Relaxed structures from a DFT study of OH adsorbed on Co/Si-terminated CoSi2(110)

They can include metastable forms and reference structures, such as a clean host or a free molecule. Learned potentials proposed many of the starting structures, and made any amorphous part.

A slab (Co30HOSi60), relaxed in rev-vdW-DF2 with the first 54 atoms held:
92
Lattice="11.3475 0 0 -3.7825 10.6985 0 0 0 22.5" pbc="T T F"
Co 0 0 6
Si 6.935 0.446 6
Si 9.456 1.337 6
Co 5.043 1.783 6
Si 0.63 2.229 6
Si 3.152 3.12 6
Co -1.261 3.566 6
Si 5.674 4.012 6
Si 8.195 4.904 6
Co 3.783 5.349 6
Si -0.63 5.795 6
Si 1.891 6.687 6
Co -2.522 7.132 6
Si 4.413 7.578 6
Si 6.935 8.47 6
Co 2.522 8.915 6
Si -1.891 9.361 6
Si 0.63 10.253 6
Si 1.261 0.446 7.891
Co 8.195 0.892 7.891
Si 3.783 1.337 7.891
Si 6.304 2.229 7.891
Co 1.891 2.675 7.891
Si 8.826 3.12 7.891
Si 0 4.012 7.891
Co 6.935 4.458 7.891
Si 2.522 4.904 7.891
Si 5.043 5.795 7.891
Co 0.63 6.241 7.891
Si 7.565 6.687 7.891
Si -1.261 7.578 7.891
Co 5.674 8.024 7.891
Si 1.261 8.47 7.891
Si 3.782 9.361 7.891
Co -0.63 9.807 7.891
Si 6.304 10.253 7.891
Co 0 0 9.783
Si 6.935 0.446 9.783
Si 9.456 1.337 9.783
Co 5.043 1.783 9.783
Si 0.63 2.229 9.783
Si 3.152 3.12 9.783
Co -1.261 3.566 9.783
Si 5.674 4.012 9.783
Si 8.195 4.904 9.783
Co 3.783 5.349 9.783
Si -0.63 5.795 9.783
Si 1.891 6.687 9.783
Co -2.522 7.132 9.783
Si 4.413 7.578 9.783
Si 6.935 8.47 9.783
Co 2.522 8.915 9.783
Si -1.891 9.361 9.783
Si 0.63 10.253 9.783
Co 1.885 2.678 11.618
Co 6.94 4.461 11.619
Co 0.625 6.236 11.614
Co -0.612 9.83 11.635
Si 1.266 0.447 11.682
Si 3.805 1.368 11.734
Si 6.267 2.245 11.709
Si 8.832 3.145 11.699
Si -0.01 4.009 11.7
Si 2.529 4.91 11.696
Si 5.028 5.789 11.691
Si 7.599 6.68 11.707
Si -1.261 7.59 11.689
Co 5.692 8.008 11.662
Si 1.249 8.464 11.672
Si 3.795 9.319 11.656
Si 6.313 10.246 11.68
Co 8.157 0.891 11.764
Si 9.599 1.376 13.447
Si 6.886 0.339 13.539
Si 3.09 3.113 13.532
Si 5.707 4.13 13.528
Si -0.573 5.819 13.539
Si 1.865 6.657 13.542
Si 4.359 7.577 13.514
Si 6.985 8.479 13.499
Co 2.487 8.895 13.515
Co -3.741 10.694 13.547
Si 0.68 2.255 13.565
Co -1.251 3.593 13.58
Si 8.163 4.884 13.568
Co 3.776 5.341 13.574
Co -2.488 7.121 13.572
Si -1.832 9.36 13.554
Si 0.603 10.266 13.576
Co 5.009 1.903 13.651
O 6.59 1.333 14.928
H 7.215 2.081 15.055

A slab (Co30HOSi60), relaxed in rev-vdW-DF2 with the first 54 atoms held:
92
Lattice="11.3475 0 0 -3.7825 10.6985 0 0 0 22.5" pbc="T T F"
Co 0 0 6
Si 6.935 0.446 6
Si 9.456 1.337 6
Co 5.043 1.783 6
Si 0.63 2.229 6
Si 3.152 3.12 6
Co -1.261 3.566 6
Si 5.674 4.012 6
Si 8.195 4.904 6
Co 3.783 5.349 6
Si -0.63 5.795 6
Si 1.891 6.687 6
Co -2.522 7.132 6
Si 4.413 7.578 6
Si 6.935 8.47 6
Co 2.522 8.915 6
Si -1.891 9.361 6
Si 0.63 10.253 6
Si 1.261 0.446 7.891
Co 8.195 0.892 7.891
Si 3.783 1.337 7.891
Si 6.304 2.229 7.891
Co 1.891 2.675 7.891
Si 8.826 3.12 7.891
Si 0 4.012 7.891
Co 6.935 4.458 7.891
Si 2.522 4.904 7.891
Si 5.043 5.795 7.891
Co 0.63 6.241 7.891
Si 7.565 6.687 7.891
Si -1.261 7.578 7.891
Co 5.674 8.024 7.891
Si 1.261 8.47 7.891
Si 3.782 9.361 7.891
Co -0.63 9.807 7.891
Si 6.304 10.253 7.891
Co 0 0 9.783
Si 6.935 0.446 9.783
Si 9.456 1.337 9.783
Co 5.043 1.783 9.783
Si 0.63 2.229 9.783
Si 3.152 3.12 9.783
Co -1.261 3.566 9.783
Si 5.674 4.012 9.783
Si 8.195 4.904 9.783
Co 3.783 5.349 9.783
Si -0.63 5.795 9.783
Si 1.891 6.687 9.783
Co -2.522 7.132 9.783
Si 4.413 7.578 9.783
Si 6.935 8.47 9.783
Co 2.522 8.915 9.783
Si -1.891 9.361 9.783
Si 0.63 10.253 9.783
Co 8.195 0.888 11.627
Co 6.931 4.467 11.624
Co 0.629 6.242 11.645
Co 5.675 8.027 11.627
Co -0.627 9.799 11.646
Si 1.262 0.434 11.699
Si 3.792 1.325 11.702
Si 6.306 2.239 11.682
Co 1.895 2.663 11.68
Si 8.82 3.116 11.683
Si -0.007 4.017 11.703
Si 2.523 4.907 11.701
Si 5.044 5.796 11.681
Si 7.576 6.693 11.699
Si -1.271 7.571 11.704
Si 1.273 8.471 11.704
Si 3.772 9.357 11.698
Si 6.301 10.258 11.68
Si 6.972 0.449 13.543
Co 5.087 1.793 13.539
Si 0.559 2.222 13.5
Si 3.212 3.157 13.501
Co 10.037 3.565 13.544
Si 8.148 4.902 13.544
Co 3.819 5.376 13.542
Si -0.634 5.782 13.535
Si 1.905 6.674 13.534
Si 4.441 7.604 13.543
Si 6.911 8.449 13.542
Si -1.909 9.371 13.531
Si 0.64 10.268 13.531
Co 7.527 10.68 13.537
Si 9.416 1.325 13.585
Si 5.712 4.033 13.586
Co 8.822 7.128 13.576
Co 2.527 8.918 13.576
O 1.882 2.695 14.743
H 1.652 3.35 15.435

A slab (Co30HOSi60), relaxed in rev-vdW-DF2 with the first 54 atoms held:
92
Lattice="11.3475 0 0 -3.7825 10.6985 0 0 0 22.5" pbc="T T F"
Co 0 0 6
Si 6.935 0.446 6
Si 9.456 1.337 6
Co 5.043 1.783 6
Si 0.63 2.229 6
Si 3.152 3.12 6
Co -1.261 3.566 6
Si 5.674 4.012 6
Si 8.195 4.904 6
Co 3.783 5.349 6
Si -0.63 5.795 6
Si 1.891 6.687 6
Co -2.522 7.132 6
Si 4.413 7.578 6
Si 6.935 8.47 6
Co 2.522 8.915 6
Si -1.891 9.361 6
Si 0.63 10.253 6
Si 1.261 0.446 7.891
Co 8.195 0.892 7.891
Si 3.783 1.337 7.891
Si 6.304 2.229 7.891
Co 1.891 2.675 7.891
Si 8.826 3.12 7.891
Si 0 4.012 7.891
Co 6.935 4.458 7.891
Si 2.522 4.904 7.891
Si 5.043 5.795 7.891
Co 0.63 6.241 7.891
Si 7.565 6.687 7.891
Si -1.261 7.578 7.891
Co 5.674 8.024 7.891
Si 1.261 8.47 7.891
Si 3.782 9.361 7.891
Co -0.63 9.807 7.891
Si 6.304 10.253 7.891
Co 0 0 9.783
Si 6.935 0.446 9.783
Si 9.456 1.337 9.783
Co 5.043 1.783 9.783
Si 0.63 2.229 9.783
Si 3.152 3.12 9.783
Co -1.261 3.566 9.783
Si 5.674 4.012 9.783
Si 8.195 4.904 9.783
Co 3.783 5.349 9.783
Si -0.63 5.795 9.783
Si 1.891 6.687 9.783
Co -2.522 7.132 9.783
Si 4.413 7.578 9.783
Si 6.935 8.47 9.783
Co 2.522 8.915 9.783
Si -1.891 9.361 9.783
Si 0.63 10.253 9.783
Co 1.891 2.672 11.623
Co 6.935 4.456 11.649
Co 0.634 6.232 11.621
Co -0.629 9.811 11.624
Si 1.266 0.442 11.68
Co 8.191 0.898 11.651
Si 3.792 1.342 11.699
Si 6.291 2.227 11.704
Si 8.835 3.127 11.703
Si -0.01 4.006 11.699
Si 2.521 4.902 11.683
Si 5.041 5.792 11.701
Si 7.571 6.682 11.703
Si -1.255 7.583 11.682
Co 5.67 8.034 11.68
Si 1.258 8.459 11.684
Si 3.773 9.371 11.703
Si 6.304 10.263 11.699
Co 0.041 0.019 13.535
Si 6.918 0.428 13.528
Si 9.482 1.33 13.527
Si 0.662 2.251 13.546
Si 3.117 3.094 13.547
Si 5.654 4.021 13.531
Si 8.207 4.919 13.53
Co 3.746 5.324 13.544
Si -0.579 5.798 13.547
Co -2.472 7.134 13.543
Si 4.353 7.543 13.504
Si 7.01 8.479 13.501
Co 2.478 8.904 13.541
Si 0.588 10.247 13.546
Co 5.035 1.78 13.576
Co -1.256 3.57 13.575
Si 1.847 6.663 13.586
Si -1.846 9.375 13.587
O 5.685 8.009 14.741
H 5.916 7.358 15.438

A slab (Co30HOSi60), relaxed in rev-vdW-DF2 with the first 54 atoms held:
92
Lattice="11.3475 0 0 -3.7825 10.6985 0 0 0 22.5" pbc="T T F"
Co 0 0 6
Si 6.935 0.446 6
Si 9.456 1.337 6
Co 5.043 1.783 6
Si 0.63 2.229 6
Si 3.152 3.12 6
Co -1.261 3.566 6
Si 5.674 4.012 6
Si 8.195 4.904 6
Co 3.783 5.349 6
Si -0.63 5.795 6
Si 1.891 6.687 6
Co -2.522 7.132 6
Si 4.413 7.578 6
Si 6.935 8.47 6
Co 2.522 8.915 6
Si -1.891 9.361 6
Si 0.63 10.253 6
Si 1.261 0.446 7.891
Co 8.195 0.892 7.891
Si 3.783 1.337 7.891
Si 6.304 2.229 7.891
Co 1.891 2.675 7.891
Si 8.826 3.12 7.891
Si 0 4.012 7.891
Co 6.935 4.458 7.891
Si 2.522 4.904 7.891
Si 5.043 5.795 7.891
Co 0.63 6.241 7.891
Si 7.565 6.687 7.891
Si -1.261 7.578 7.891
Co 5.674 8.024 7.891
Si 1.261 8.47 7.891
Si 3.782 9.361 7.891
Co -0.63 9.807 7.891
Si 6.304 10.253 7.891
Co 0 0 9.783
Si 6.935 0.446 9.783
Si 9.456 1.337 9.783
Co 5.043 1.783 9.783
Si 0.63 2.229 9.783
Si 3.152 3.12 9.783
Co -1.261 3.566 9.783
Si 5.674 4.012 9.783
Si 8.195 4.904 9.783
Co 3.783 5.349 9.783
Si -0.63 5.795 9.783
Si 1.891 6.687 9.783
Co -2.522 7.132 9.783
Si 4.413 7.578 9.783
Si 6.935 8.47 9.783
Co 2.522 8.915 9.783
Si -1.891 9.361 9.783
Si 0.63 10.253 9.783
Co 8.203 0.891 11.623
Co 1.888 2.67 11.611
Co 0.643 6.26 11.63
Co -0.636 9.81 11.616
Si 1.256 0.445 11.694
Si 3.791 1.342 11.696
Si 6.291 2.221 11.691
Si 8.859 3.114 11.707
Si -0.001 4.021 11.689
Co 6.952 4.442 11.666
Si 2.506 4.897 11.667
Si 5.056 5.753 11.657
Si 7.572 6.681 11.681
Si -1.259 7.58 11.683
Si 1.279 8.495 11.729
Si 3.746 9.375 11.716
Si 6.314 10.276 11.7
Co 5.638 8.026 11.768
Si 6.968 0.548 13.522
Si 0.696 2.26 13.544
Si 3.124 3.086 13.545
Si 5.608 4.006 13.508
Si 8.25 4.917 13.497
Co 3.741 5.325 13.51
Si 4.344 7.467 13.513
Si 7.071 8.519 13.451
Si 0.563 10.239 13.534
Co 0.025 0.035 13.57
Si 9.438 1.326 13.557
Co 5.04 1.766 13.575
Co -1.225 3.559 13.573
Si -0.572 5.798 13.555
Si 1.846 6.689 13.579
Co -2.487 7.132 13.551
Co 2.475 9.023 13.642
Si -1.84 9.387 13.565
O 4.126 8.483 14.909
H 3.802 7.988 15.687
